Relaxed structures: amorphous SiO2/HfO2 with an oxide layer of 75% Tc and 25% In

Each slab has the added oxide between SiO2 below and HfO2 above. Learned potentials melted, quenched and relaxed it. DFT then relaxed only its middle, for up to 12 steps.

A slab (Hf24In2O120Si24Tc6), relaxed in r2SCAN:
176
Lattice="10.5 0 0 0 10.5 0 0 0 31" pbc="T T F"
O 7.251 0.693 5.016
O 0.292 7.362 5.047
O 4.544 0.043 5.099
O 9.718 9.804 5.132
O 3.735 7.748 5.241
O 1.915 9.595 5.171
O 5.562 2.706 5.489
O 0.119 4.393 5.464
Si 0.486 8.895 5.616
Si 3.477 9.357 5.622
Si 8.717 0.44 5.748
Si 5.759 1.071 5.653
O 9.642 1.796 5.746
O 4.323 5.068 5.746
Si 0.344 5.976 5.943
Si 3.5 6.407 6.203
Si 5.507 4.121 6.361
O 1.92 6.02 6.421
Si 10.071 3.192 6.458
O 6.832 5.11 6.493
O 9.479 6.137 6.873
O 5.866 0.78 7.249
O 8.721 3.647 7.223
O 3.595 9.379 7.25
O 8.28 10.356 7.219
O 0.529 8.757 7.25
Si 8.234 5.179 7.36
O 4.152 6.838 7.63
O 6.113 8.684 7.636
O 0.654 3.058 7.675
O 5.189 3.599 7.869
Si 6.819 10.139 7.902
Si 4.563 8.34 8.054
O 0.574 0.648 8.246
Si 0.458 9.596 8.622
O 7.908 5.525 8.867
Si 0.678 2.089 8.951
Si 5.532 3.704 9.456
O 9.631 9.172 9.535
O 6.715 10.204 9.536
O 4.486 8.665 9.616
O 0.066 5.186 9.69
O 1.654 9.446 9.743
O 6.92 2.934 9.844
O 1.956 2.339 9.896
O 9.929 2.226 9.973
Si 9.035 5.513 10.012
O 4.392 2.892 10.204
O 5.626 5.177 10.225
Si 5.491 9.624 10.464
O 8.912 6.941 10.663
Si 3.03 2.847 11.013
Si 9.445 8.394 10.983
O 4.705 0.356 11.107
O 8.638 4.418 11.175
Si 7.571 3.162 11.316
Si 1.281 9.618 11.33
In 0.572 4.5 11.538
O 0.183 0.312 11.607
Si 9.936 1.741 11.555
O 2.629 4.313 11.568
O 0.407 8.304 11.697
O 5.866 8.704 11.714
Si 5.926 5.327 11.832
O 8.319 1.846 11.887
O 8.372 8.852 12.111
O 2.581 9.772 12.24
O 3.085 1.864 12.29
O 6.452 3.841 12.302
O 6.938 6.477 12.346
Si 3.755 0.396 12.425
O 0.198 2.781 12.491
O 4.529 5.692 12.569
Si 7.017 8.096 12.65
O 1.246 5.907 12.964
Tc 2.923 5.664 13.428
O 4.499 0.186 13.8
O 6.768 8.384 14.208
O 3.176 7.087 14.277
O 2.982 4.411 14.53
In 5.547 9.696 15.149
O 10.398 6.608 15.433
O 1.87 1.797 15.626
O 4.591 1.72 15.983
O 3.924 8.916 16.37
O 8.316 2.886 16.471
O 8.105 5.807 16.59
Tc 3.115 2.061 16.705
O 2.389 6.603 16.722
Tc 9.371 6.884 16.714
O 8.784 8.539 16.688
O 1.153 9.022 16.869
O 6.379 10.2 16.944
O 5.622 4.836 17.231
Tc 2.582 8.194 17.201
O 3.12 3.735 17.284
O 9.153 0.582 17.817
Tc 8.86 2.297 17.938
O 2.896 1.011 18.094
Hf 7.632 9.5 18.131
O 10.194 6.649 18.27
O 10.258 3.121 18.381
Tc 4.679 4.381 18.517
O 6.979 7.784 18.803
O 4.783 2.645 18.918
O 3.499 5.572 18.946
O 2.855 8.157 18.941
O 7.601 2.504 19.175
O 5.673 4.872 20.001
O 7.69 10.447 20.014
O 1.579 0.111 20.201
Hf 3.148 1.247 20.241
O 4.894 0.004 20.269
O 1.303 5.431 20.334
O 8.362 5.413 20.272
Hf 10.098 6.534 20.345
Hf 6.352 1.475 20.605
Hf 2.839 6.87 20.642
Hf 6.822 6.906 20.563
O 2.24 2.896 20.719
O 4.832 7.398 20.661
O 0.985 7.902 20.848
O 8.778 7.971 20.831
O 4.636 2.377 21.375
O 10.047 3.073 21.704
O 6.921 3.017 21.806
Hf 1.241 4.088 21.809
Hf 1.417 9.615 21.829
Hf 8.277 9.633 21.812
Hf 5.088 4.201 21.921
Hf 8.491 4.216 21.894
Hf 4.815 9.214 21.858
O 6.655 8.348 22.041
O 3.268 5.309 22.149
O 3.05 8.255 22.131
O 3.152 0.289 22.286
O 6.636 0.384 22.326
O 6.648 5.548 22.346
O 10.099 5.64 22.316
O 10.087 10.421 22.318
O 1.398 4.352 23.979
O 4.898 4.35 23.977
O 8.395 4.353 23.98
O 1.399 9.603 23.976
O 4.896 9.599 23.977
O 8.395 9.602 23.974
O 1.398 1.629 24.172
O 4.897 1.626 24.172
O 8.396 1.628 24.171
O 1.396 6.878 24.17
O 4.897 6.875 24.172
O 8.396 6.877 24.171
Hf 3.146 0.512 24.463
Hf 6.646 0.512 24.462
Hf 10.147 0.515 24.459
Hf 3.146 5.761 24.46
Hf 6.646 5.761 24.462
Hf 10.146 5.763 24.463
Hf 1.398 3.098 25.563
Hf 4.898 3.096 25.561
Hf 8.397 3.097 25.562
Hf 1.398 8.348 25.559
Hf 4.897 8.345 25.561
Hf 8.397 8.348 25.558
O 3.148 4.389 25.933
O 6.644 4.388 25.935
O 10.147 4.391 25.935
O 3.146 9.638 25.934
O 6.647 9.639 25.933
O 10.146 9.641 25.928
O 3.147 1.948 25.989
O 6.647 1.947 25.988
O 10.147 1.949 25.987
O 3.146 7.197 25.985
O 6.647 7.197 25.987
O 10.147 7.2 25.986

A slab (Hf24In2O120Si24Tc6), relaxed in r2SCAN:
176
Lattice="10.5 0 0 0 10.5 0 0 0 32" pbc="T T F"
O 6.674 5.241 5.449
O 9.338 4.465 5.589
O 5.724 2.921 5.693
O 8.583 6.984 5.678
O 5.652 0.36 5.822
O 3.814 4.537 5.904
O 0.122 8.522 5.92
O 7.84 9.416 5.917
O 0.932 2.723 5.965
Si 5.435 4.437 6.148
Si 8.158 5.497 6.078
O 5.369 8.294 6.069
O 1.144 0.239 6.163
O 3.397 1.702 6.256
O 3.029 6.829 6.285
Si 9.041 8.372 6.335
Si 5.002 1.686 6.439
Si 0.051 3.935 6.543
Si 6.322 9.556 6.483
Si 1.845 1.586 6.666
O 1.177 5.092 6.765
O 2.973 9.179 6.81
Si 1.333 9.261 6.767
Si 2.759 5.348 6.867
Si 4.019 7.942 6.901
O 5.596 4.886 7.71
O 8.157 5.403 7.706
O 9.838 3.473 7.938
O 5.412 1.902 7.984
O 8.956 8.503 7.957
O 6.14 9.698 8.101
O 1.737 1.59 8.286
O 4.577 7.365 8.337
O 0.969 8.95 8.324
O 3.217 5.222 8.449
Si 8.679 4.283 8.756
Si 4.744 5.787 8.763
O 9.903 0.354 9.019
Si 9.995 9.21 8.969
O 7.448 3.324 9.214
Si 6.163 2.336 9.341
Si 0.743 1.173 9.487
Si 6.012 10.016 9.675
O 6.746 0.949 9.968
O 9.372 5.043 10.003
O 4.944 2.973 10.212
O 5.511 5.697 10.181
O 0.463 2.522 10.326
O 9.73 8.546 10.387
O 4.536 10.221 10.388
O 1.451 0.136 10.525
O 6.702 8.789 10.474
Si 9.328 5.187 11.618
Si 4.262 3.08 11.69
O 2.626 3.36 11.731
Si 6.121 5.477 11.7
Si 1.017 2.918 11.802
O 7.694 4.99 11.902
Si 4.376 0.005 12.007
Si 9.648 8.295 11.973
O 9.814 6.665 12.141
Si 6.625 8.493 12.074
Si 1.375 10.483 12.141
O 10.428 4.093 12.244
O 4.542 1.606 12.351
O 5.106 4.346 12.354
O 6.081 6.977 12.356
O 2.899 10.067 12.547
O 8.172 8.664 12.584
O 0.31 9.301 12.585
O 0.969 1.503 12.673
O 5.571 9.596 12.699
O 4.041 0.569 15.114
O 2.044 3.368 15.63
O 6.407 1.917 15.911
O 8.113 7.861 16.117
O 6.059 9.636 16.247
Tc 5.26 0.604 16.258
O 0.056 9.698 16.275
O 9.065 4.369 16.671
O 7.799 5.078 16.772
O 3.702 5.104 16.922
O 9.119 1.43 17.032
Tc 2.213 4.176 17.077
O 1.058 5.461 17.205
Hf 7.517 3.043 17.311
O 6.081 6.569 17.464
Tc 10.248 0.21 17.565
Tc 7.786 7.112 17.562
O 4.573 0.934 17.832
O 4.029 8.295 17.854
O 1.281 0.845 18.116
O 0.717 3.279 18.091
O 9.389 6.562 18.127
O 5.773 3.842 18.186
O 3.085 3.149 18.43
Hf 4.797 5.601 18.688
O 7.509 8.39 18.724
Hf 10.072 4.744 18.837
O 9.575 9.803 18.847
O 6.922 1.679 18.909
O 8.651 3.386 18.874
O 2.837 6.36 19.081
O 1.826 9.029 19.227
Hf 5.041 2.378 19.404
Tc 3.323 8.283 19.391
Hf 1.575 2.277 19.76
O 7.499 5.923 19.777
O 4.926 6.951 20.201
O 3.383 1.4 20.341
O 10.218 1.658 20.261
O 1.165 4.249 20.383
O 4.369 4.293 20.418
O 4.347 9.345 20.36
Hf 8.171 2.325 20.538
In 8.345 9.02 20.666
O 9.201 4.408 20.859
O 9.803 7.464 20.88
O 6.239 2.688 21.125
In 2.711 5.604 21.076
O 8.294 0.453 21.265
Tc 8.062 6.177 21.373
O 2.633 7.694 21.384
O 6.959 7.824 21.76
O 1.413 2.113 22.056
Hf 4.887 7.786 22.087
O 1.404 9.963 22.057
Hf 3.071 0.707 22.211
Hf 10.233 0.706 22.23
Hf 5.268 4.041 22.326
Hf 0.093 4.181 22.307
O 6.784 5.221 22.326
Hf 0.665 7.907 22.323
O 1.218 5.864 22.517
O 9.277 2.503 22.727
O 4.165 5.877 22.704
O 4.026 2.421 22.823
O 9.254 5.823 22.835
O 9.563 9.306 22.767
O 4.08 9.508 22.829
O 0.076 0.663 24.431
O 5.325 0.655 24.426
O 0.07 4.172 24.427
O 5.319 4.158 24.421
O 0.078 7.678 24.438
O 5.326 7.653 24.429
O 2.795 0.662 24.623
O 8.045 0.662 24.627
O 2.789 4.161 24.614
O 8.042 4.168 24.621
O 2.796 7.664 24.626
O 8.048 7.666 24.633
Hf 3.906 2.412 24.903
Hf 9.155 2.417 24.907
Hf 3.91 5.911 24.904
Hf 9.16 5.916 24.917
Hf 3.911 9.412 24.91
Hf 9.164 9.417 24.922
Hf 1.322 0.665 26.015
Hf 6.571 0.66 26.014
Hf 1.322 4.165 26.011
Hf 6.567 4.161 26.009
Hf 1.327 7.666 26.021
Hf 6.573 7.659 26.017
O 0.021 2.424 26.381
O 2.465 2.416 26.433
O 5.27 2.412 26.38
O 7.712 2.413 26.433
O 0.029 5.92 26.391
O 2.472 5.911 26.432
O 5.274 5.904 26.383
O 7.717 5.909 26.442
O 0.027 9.424 26.402
O 2.471 9.417 26.438
O 5.276 9.408 26.387
O 7.717 9.413 26.444

A slab (Hf24In2O120Si24Tc6), relaxed in r2SCAN:
176
Lattice="10.5 0 0 0 10.5 0 0 0 32" pbc="T T F"
O 9.456 5.36 5.455
O 6.75 5.894 5.476
O 4.896 7.964 5.45
O 4.37 0.25 5.751
O 1.628 4.806 5.837
O 0.571 7.324 5.751
O 4.18 5.397 5.909
O 2.514 9.02 5.852
Si 5.356 6.507 6.07
O 6.089 2.103 6.218
O 3.513 2.834 6.196
Si 0.357 5.767 6.19
Si 4.083 9.208 6.175
O 0.042 10.028 6.205
Si 8.049 5.33 6.282
Si 1.043 8.726 6.412
Si 3.06 4.377 6.51
Si 4.574 1.642 6.569
O 7.927 3.803 6.79
O 8.487 1.21 6.987
Si 7.349 2.369 7.198
Si 9.803 0.37 7.409
O 8.207 6.273 7.602
O 5.62 6.753 7.652
O 0.142 5.611 7.811
O 4.476 9.098 7.756
O 1.114 8.47 8.004
O 0.369 1.413 8.114
O 2.906 4.525 8.133
O 4.504 1.344 8.174
O 9.441 9.755 8.538
Si 4.758 7.742 8.59
O 6.78 2.412 8.734
Si 9.351 6.058 8.716
O 3.315 7.041 8.756
Si 0.017 8.71 9.162
Si 2.918 5.6 9.331
Si 5.504 1.657 9.416
O 9.681 7.404 9.532
Si 0.281 1.666 9.755
O 8.824 5.064 9.836
O 5.456 7.926 10.021
O 10.436 3.19 10.123
O 1.578 5.808 10.224
O 6.091 0.417 10.291
O 4.057 5.156 10.406
O 0.99 9.107 10.39
O 9.625 0.777 10.502
O 1.682 1.325 10.51
O 4.645 2.501 10.509
Si 9.469 4.146 11
O 3.33 8.217 11.49
Si 4.948 8.042 11.554
Si 1.802 8.76 11.735
O 8.237 3.552 11.832
Si 1.269 5.873 11.821
Si 6.357 0.228 11.899
O 10.451 4.99 12.043
Si 4.107 5.303 12.008
Si 9.464 0.442 12.1
Si 1.703 1.172 12.146
Si 4.451 2.44 12.118
O 5.822 9.217 12.217
O 5.095 6.566 12.336
O 7.862 0.564 12.352
O 7.925 6.799 12.432
O 1.02 7.415 12.372
O 2.078 10.134 12.544
O 2.921 2.175 12.589
O 4.933 3.993 12.6
O 2.611 5.356 12.594
O 9.879 9.469 12.588
O 5.435 1.317 12.706
O 0.18 1.434 12.706
In 7.168 5 12.802
In 9.219 7.818 13.576
O 4.805 8.429 14.73
O 7.561 8.958 14.726
O 7.391 4.297 14.803
O 9.486 6.271 15.078
O 9.901 3.518 15.527
Tc 6.233 8.258 15.598
O 6.594 6.612 15.744
Tc 8.822 4.758 15.751
O 0.598 8.717 15.867
O 1.259 0.79 16.181
O 7.606 1.535 16.628
O 3.393 5.948 16.564
O 4.932 1.007 17.012
Tc 1.3 9.812 16.958
O 6.065 8.975 17.184
O 2.966 9.375 17.253
O 8.411 4.863 17.366
O 0.697 4.434 17.629
Tc 6.354 1.593 17.75
Tc 2.958 6.35 18.141
O 6.173 3.185 18.243
O 1.418 7.025 18.174
O 9.573 2.312 18.463
O 0.361 9.882 18.453
O 1.82 2.087 18.57
Tc 0.525 3.147 18.75
O 4.096 7.549 18.782
Hf 4.688 9.562 18.779
O 6.524 0.425 19.151
O 3.151 5.011 19.232
O 3.594 0.408 19.456
O 0.546 3.84 20.373
Hf 10.492 9.794 20.554
O 5.2 9.118 20.695
O 8.504 9.428 20.837
O 5.083 3.874 20.907
O 8.593 3.919 20.902
O 10.322 7.725 20.943
O 1.873 9.308 21.036
O 10.416 1.178 21.148
Hf 6.847 4.885 21.313
O 1.649 6.048 21.281
Hf 6.889 10.496 21.307
Hf 3.292 0.295 21.442
Hf 3.562 5.389 21.436
O 5.413 6.417 21.416
Hf 10.177 5.526 21.503
O 8.182 6.388 21.652
O 5.196 0.915 21.889
O 7.704 1.51 22.145
O 2.978 2.01 22.157
Hf 9.377 2.536 22.156
Hf 1.482 7.819 22.517
Hf 5.007 8.089 22.544
Hf 8.85 8.09 22.532
Hf 4.827 2.761 22.596
O 3.37 6.973 22.715
O 6.891 9.108 22.88
O 10.421 9.378 22.896
O 6.668 4.089 23.009
O 10.307 4.144 22.953
O 3.557 4.315 23.021
O 3.542 9.456 22.993
O 10.354 6.739 23.153
O 1.652 2.897 24.651
O 5.159 2.898 24.653
O 8.652 2.894 24.654
O 1.652 8.147 24.65
O 5.162 8.147 24.652
O 8.652 8.145 24.655
O 1.651 0.17 24.843
O 5.154 0.172 24.845
O 1.653 5.422 24.843
O 5.156 5.422 24.846
O 8.654 5.421 24.848
O 8.651 0.17 24.851
Hf 3.404 4.308 25.134
Hf 6.905 4.305 25.138
Hf 10.402 4.306 25.136
Hf 3.403 9.558 25.134
Hf 6.902 9.555 25.14
Hf 10.401 9.555 25.137
Hf 1.653 1.642 26.232
Hf 5.154 1.641 26.235
Hf 8.652 1.641 26.238
Hf 1.655 6.891 26.233
Hf 5.157 6.891 26.235
Hf 8.655 6.89 26.237
O 3.402 2.934 26.604
O 6.903 2.932 26.611
O 10.402 2.933 26.609
O 3.405 8.184 26.603
O 6.904 8.181 26.613
O 10.403 8.183 26.61
O 3.401 0.494 26.658
O 6.9 0.491 26.665
O 10.404 0.493 26.662
O 3.404 5.744 26.66
O 6.905 5.74 26.664
O 10.406 5.743 26.66

A slab (Hf24In2O120Si24Tc6), relaxed in r2SCAN:
176
Lattice="10.5 0 0 0 10.5 0 0 0 32" pbc="T T F"
O 3.771 7.743 5.5
O 9.585 5.311 5.603
O 9.465 2.635 5.726
O 9.933 0.17 5.778
O 1.26 6.575 5.777
O 5.697 9.625 5.78
O 1.648 9.165 5.878
O 7.476 1.032 6.141
Si 2.315 7.725 6.196
O 9.752 8.157 6.156
Si 10.224 6.617 6.341
O 6.062 6.858 6.271
Si 5.131 8.196 6.287
Si 9.016 1.282 6.494
O 4.958 1.707 6.477
Si 9.757 3.975 6.532
Si 0.182 9.459 6.494
Si 6.038 0.501 6.603
O 5.662 4.224 6.845
O 0.708 3.971 7.249
Si 4.71 3.021 7.415
O 3.136 3.356 7.443
Si 5.891 5.716 7.445
O 8.655 4.036 7.72
O 2.402 7.455 7.806
O 9.818 6.382 7.913
O 4.741 8.423 7.858
O 9.345 1.273 8.115
O 0.458 9.829 8.07
O 6.136 0.165 8.163
Si 1.774 3.389 8.314
O 4.539 5.926 8.337
O 7.151 5.95 8.434
Si 8.667 5.42 8.554
Si 3.788 7.325 8.613
O 1.317 1.88 8.745
Si 0.189 0.711 8.903
O 5.104 2.772 8.959
O 1.916 4.313 9.611
Si 5.66 10.257 9.656
O 4.038 10.137 9.956
O 7.464 3.208 10.137
O 9.122 5.564 10.146
O 3.487 7.619 10.166
Si 6.014 2.553 10.269
O 6.371 8.924 10.293
O 10.478 0.306 10.426
O 6.185 0.973 10.578
O 10.186 8.138 10.724
Si 3.456 9.019 11.014
Si 1.484 4.442 11.178
Si 9.954 6.591 11.165
O 0.906 5.941 11.398
Si 0.289 9.51 11.369
O 5.166 3.105 11.539
In 8.902 3.191 11.534
O 0.378 3.332 11.546
O 1.928 9.363 11.522
Si 6.208 8.584 11.897
O 2.829 4.344 12.068
O 6.582 7.033 12.204
O 4.601 8.869 12.188
Si 4.017 3.428 12.646
O 9.131 6.608 12.559
O 7.68 4.495 12.697
O 7.217 9.561 12.726
O 9.897 9.916 12.67
O 8.169 1.587 12.88
O 3.286 1.977 13.032
Si 7.651 6.11 13.044
Si 8.461 10.488 13.237
In 6.695 2.977 13.809
O 4.851 3.953 13.893
O 0.657 1.856 14.226
Tc 2.269 1.435 14.471
O 7.396 6.269 14.617
O 2.405 10.267 14.601
O 8.55 10.314 14.854
O 5.916 1.531 15.227
O 9.671 7.951 15.296
O 0.892 5.647 15.381
O 7.309 3.605 15.658
O 2.695 7.771 15.765
O 2.831 2.171 15.875
O 5.011 6.437 15.948
Si 9.162 9.426 16.046
Tc 10.29 6.556 16.239
Hf 6.778 5.418 16.323
O 9.001 5.534 16.712
O 0.028 9.949 16.687
Tc 6.129 2.199 16.844
Tc 3.898 7.448 16.889
O 8.121 9.005 17.188
O 5.559 3.791 17.327
O 5.142 8.748 17.398
O 7.641 1.836 17.506
O 0.468 7.238 17.646
O 5.059 1.075 17.665
O 6.876 6.487 18.015
O 3.366 6.375 18.055
O 2.769 8.896 18.055
Hf 0.968 9.624 18.423
Hf 6.928 8.287 18.644
O 2.14 0.656 18.916
O 9.915 0.78 18.984
Hf 4.076 10.168 18.964
O 7.136 0.152 19.285
Tc 8.459 1.1 19.833
O 5.345 8.818 19.902
O 8.089 2.746 20.077
O 0.471 8.639 20.067
O 4.349 1.38 20.167
O 8.151 8.249 20.313
O 8.482 5.295 20.453
O 1.473 3.323 20.652
Hf 2.22 1.57 20.786
O 1.054 6.113 20.882
Hf 9.723 6.752 20.895
O 3.188 9.756 20.925
O 4.825 3.827 21.069
O 4.673 6.56 21.196
O 8.746 0.521 21.441
O 0.951 0.426 21.739
Hf 4.699 8.644 21.864
Hf 1.329 9.053 21.902
Hf 5.114 1.622 21.957
O 6.042 10.339 22.048
Hf 8.307 4.093 22.055
Hf 1.027 4.541 22.124
Hf 7.918 9.202 22.118
Tc 4.747 5.124 22.155
O 9.854 8.261 22.445
O 3.228 2.066 22.528
O 6.714 2.62 22.52
O 9.945 3.028 22.468
O 9.743 5.564 22.573
O 6.527 7.893 22.575
O 2.947 7.969 22.625
O 3.056 5.087 22.704
O 6.409 5.241 22.705
O 1.245 3.922 24.183
O 4.751 3.921 24.177
O 8.249 3.922 24.18
O 1.25 9.172 24.194
O 4.752 9.173 24.194
O 8.253 9.176 24.195
O 1.249 1.395 24.381
O 4.75 1.393 24.38
O 8.25 1.394 24.388
O 1.251 6.647 24.381
O 4.751 6.647 24.377
O 8.25 6.649 24.382
Hf 3 2.511 24.664
Hf 6.499 2.509 24.665
Hf 9.999 2.512 24.669
Hf 3.001 7.764 24.674
Hf 6.5 7.764 24.674
Hf 10.001 7.765 24.676
Hf 1.249 5.175 25.768
Hf 4.75 5.174 25.762
Hf 8.248 5.173 25.766
Hf 1.249 10.429 25.776
Hf 4.749 10.428 25.777
Hf 8.25 10.426 25.78
O 3.001 3.882 26.133
O 6.498 3.88 26.134
O 9.996 3.882 26.141
O 3 9.134 26.148
O 6.501 9.132 26.149
O 2.999 1.078 26.198
O 6.496 1.075 26.201
O 10.001 1.077 26.202
O 3.001 6.322 26.195
O 6.497 6.321 26.195
O 9.999 6.322 26.195
O 10.002 9.134 26.151

A slab (Hf24In2O120Si24Tc6), relaxed in r2SCAN:
176
Lattice="10.5 0 0 0 10.5 0 0 0 32" pbc="T T F"
O 0.125 0.099 5.457
O 0.422 7.996 5.514
O 2.744 9.601 5.664
O 8.546 9.056 5.761
O 8.246 1.367 5.881
Si 1.164 9.407 5.923
O 8.871 6.288 6.024
O 7.656 3.997 6.066
Si 9.131 0.048 6.163
Si 9.46 7.758 6.244
O 4.395 0.877 6.614
O 6.388 6.367 6.601
O 4.925 8.612 6.678
Si 7.702 5.45 6.8
Si 3.871 9.848 6.848
Si 7.792 2.586 6.871
O 3.899 6.18 7.321
O 3.931 3.467 7.425
Si 5.206 7.167 7.362
O 6.352 2.299 7.524
O 1.158 9.436 7.534
Si 4.771 2.083 7.657
O 9.299 10.493 7.793
O 9.624 7.905 7.88
O 8.867 2.793 8.082
Si 3.706 4.853 8.257
Si 10.282 9.322 8.341
O 7.91 5.144 8.405
O 3.472 9.816 8.437
O 5.641 7.363 8.927
O 2.251 5.004 8.956
O 4.45 1.598 9.17
Si 8.786 3.986 9.193
O 4.744 4.993 9.512
O 10.203 4.649 9.583
Si 3.727 0.239 9.748
O 1.449 2.728 9.752
Si 1.234 4.309 9.936
O 10.323 9.24 9.947
Si 5.414 6.323 10.18
O 8.02 3.558 10.524
O 2.338 0.514 10.567
O 10.152 1.157 10.725
O 4.638 9.872 10.759
Si 1.199 1.624 10.896
O 6.612 5.722 11.103
O 4.527 7.214 11.206
Si 9.853 10.134 11.226
O 1.645 4.745 11.445
Si 7.5 4.515 11.717
O 8.318 9.842 11.661
Si 4.638 8.696 11.882
O 1.319 2.346 12.36
O 4.54 1.884 12.539
O 8.73 5.232 12.469
O 0.31 9.98 12.485
O 0.325 6.96 12.573
O 6.068 8.846 12.643
O 6.775 3.46 12.707
Si 1.582 3.889 12.816
In 1.524 8.507 12.974
O 3.467 8.807 12.972
Si 7.351 9.759 12.954
Si 6.027 2.139 13.249
O 6.925 0.794 13.334
Si 9.958 5.854 13.31
O 2.987 3.846 13.645
O 0.417 4.577 13.732
Si 3.79 2.433 13.921
O 8.099 8.997 14.219
O 9.282 6.55 14.639
O 5.28 2.577 14.664
O 2.815 1.482 14.755
O 8.692 2.336 15.019
O 1.056 9.133 15.091
Si 8.397 7.762 15.219
O 6.929 7.093 15.672
O 5.448 4.925 16.057
O 0.427 3.337 16.341
O 6.661 0.601 16.524
Tc 9.245 2.97 16.459
In 2.217 2.059 16.571
O 8.999 8.217 16.639
Tc 1.541 9.176 16.736
O 8.363 4.368 16.814
O 3.095 9.82 16.84
Tc 6.003 6.206 16.968
O 0.905 0.623 17.142
O 1.766 7.544 17.121
O 4.707 7.207 17.244
O 3.754 2.825 17.588
O 8.983 1.788 17.783
O 1.86 4.814 18.063
Tc 6.69 0.413 18.172
O 0.246 9.218 18.211
O 7.418 6.764 18.267
O 5.796 5 18.546
Hf 9.069 8.049 18.628
O 5.353 10.019 18.571
O 8.074 9.959 18.701
Hf 10.452 0.693 18.997
O 10.455 6.533 19.005
O 6.46 2.005 19.074
O 1.056 2.359 19.145
Hf 4.677 3.319 19.128
Tc 1.466 5.731 19.391
O 2.696 6.817 19.638
O 2.359 9.314 19.889
Hf 6.76 6.057 20.19
O 5.25 7.305 20.244
O 9 1.414 20.445
O 3.845 1.694 20.38
O 3.316 4.279 20.353
O 8.223 7.539 20.527
O 10.104 9.363 20.492
O 8.443 4.496 20.656
O 5.886 4.112 20.825
Hf 1.99 2.688 20.856
Hf 7.494 2.714 20.896
O 0.893 4.75 20.854
O 1.119 0.669 20.952
Tc 1.566 9.241 21.379
O 0.988 7.596 21.573
O 5.473 9.649 22.002
Hf 4.602 0.897 22.127
O 6.187 1.908 22.102
Hf 4.862 7.767 22.107
Hf 9.366 8.199 22.109
Hf 9.898 0.928 22.243
Hf 9.765 4.459 22.18
Hf 4.447 4.636 22.21
O 0.527 2.725 22.293
O 6.025 6.144 22.346
O 2.993 9.619 22.482
O 3.384 6.281 22.584
O 3.365 2.822 22.656
O 8.559 2.792 22.66
O 8.989 6.248 22.706
O 8.427 9.858 22.69
O 0.457 9.753 22.835
O 4.433 1.004 24.307
O 9.685 1.005 24.318
O 4.433 4.511 24.312
O 9.684 4.508 24.32
O 4.432 8.004 24.309
O 9.685 8.002 24.319
O 1.906 1.004 24.505
O 7.157 1.005 24.508
O 1.903 4.508 24.499
O 7.158 4.506 24.509
O 1.903 8.001 24.505
O 7.157 8.005 24.511
Hf 3.022 2.757 24.787
Hf 8.275 2.755 24.799
Hf 3.023 6.255 24.791
Hf 8.275 6.257 24.802
Hf 3.021 9.753 24.788
Hf 8.273 9.755 24.801
Hf 0.44 1.003 25.899
Hf 5.683 1.004 25.893
Hf 0.441 4.504 25.9
Hf 5.687 4.505 25.896
Hf 0.438 8.002 25.903
Hf 5.682 8.005 25.897
O 1.587 2.757 26.316
O 4.39 2.756 26.261
O 6.831 2.755 26.32
O 9.645 2.755 26.273
O 1.587 6.25 26.323
O 4.389 6.264 26.27
O 6.831 6.253 26.324
O 9.642 6.261 26.279
O 1.588 9.752 26.322
O 4.39 9.756 26.262
O 6.832 9.755 26.325
O 9.646 9.757 26.272
